Relaxed point defects in GeTe (R3m)

Each is one defect in a periodic cell, named by the atoms that it adds and removes. Nearby atoms may have rearranged, and its site needn't be the most stable one. Unless it was free, the lattice is the bulk crystal's, which may come from another functional.

One Te vacancy (Ge25Te24, charge -1, atomic moments summing to 0.6 μB), relaxed in r2SCAN:
49
Lattice="0 0 -11.0582 10.4679 6.0437 -3.6861 0 -12.0873 -3.6861" pbc="T T T"
Ge 10.419 -5.965 -18.341
Te 8.308 -7.214 -16.234
Ge 4.231 -4.78 -14.714
Ge 2.061 -8.448 -14.634
Ge 8.492 -4.972 -14.585
Ge 6.38 -1.196 -14.645
Ge 6.104 -8.448 -14.532
Te 6.37 -5.922 -12.645
Te 4.117 -2.316 -12.573
Te 8.313 -2.273 -12.632
Te 10.465 1.213 -12.573
Te 0.021 -9.643 -12.525
Te 4.201 -9.581 -12.53
Te 2.089 -5.956 -12.509
Te 6.203 1.302 -12.489
Ge 8.605 -7.08 -11.395
Ge 6.299 -3.48 -11.161
Ge 10.434 3.708 -11.241
Ge 0.034 -7.225 -11.056
Ge 2.073 -3.518 -11.067
Ge 8.336 0.029 -11.096
Ge 4.121 0.085 -11.057
Ge 4.098 -7.269 -10.954
Te 2.179 -8.359 -9.006
Te 6.331 -8.388 -8.881
Te 8.385 2.504 -8.869
Te 4.215 -4.735 -8.831
Te 8.408 -4.738 -8.84
Te 2.089 -1.191 -8.842
Te 6.321 -1.162 -8.79
Te 10.458 -1.161 -8.786
Ge 4.241 -9.552 -7.488
Ge 2.165 -6.029 -7.446
Ge 6.345 -5.949 -7.367
Ge 6.302 1.299 -7.362
Ge 4.267 -2.364 -7.282
Ge 8.398 -2.391 -7.291
Ge 1.822 1.034 -7.128
Ge 0.033 -0.478 -5.719
Te 2.122 -3.592 -5.166
Te 4.17 0.097 -5.245
Te 10.455 3.725 -5.165
Te 2.034 -10.812 -5.099
Te 4.148 -7.194 -5.091
Te 6.327 -3.598 -5.118
Te 8.388 0.071 -5.129
Ge 1.974 -1.074 -4.003
Ge 0.02 -4.807 -3.669
Ge 8.42 2.507 -3.713
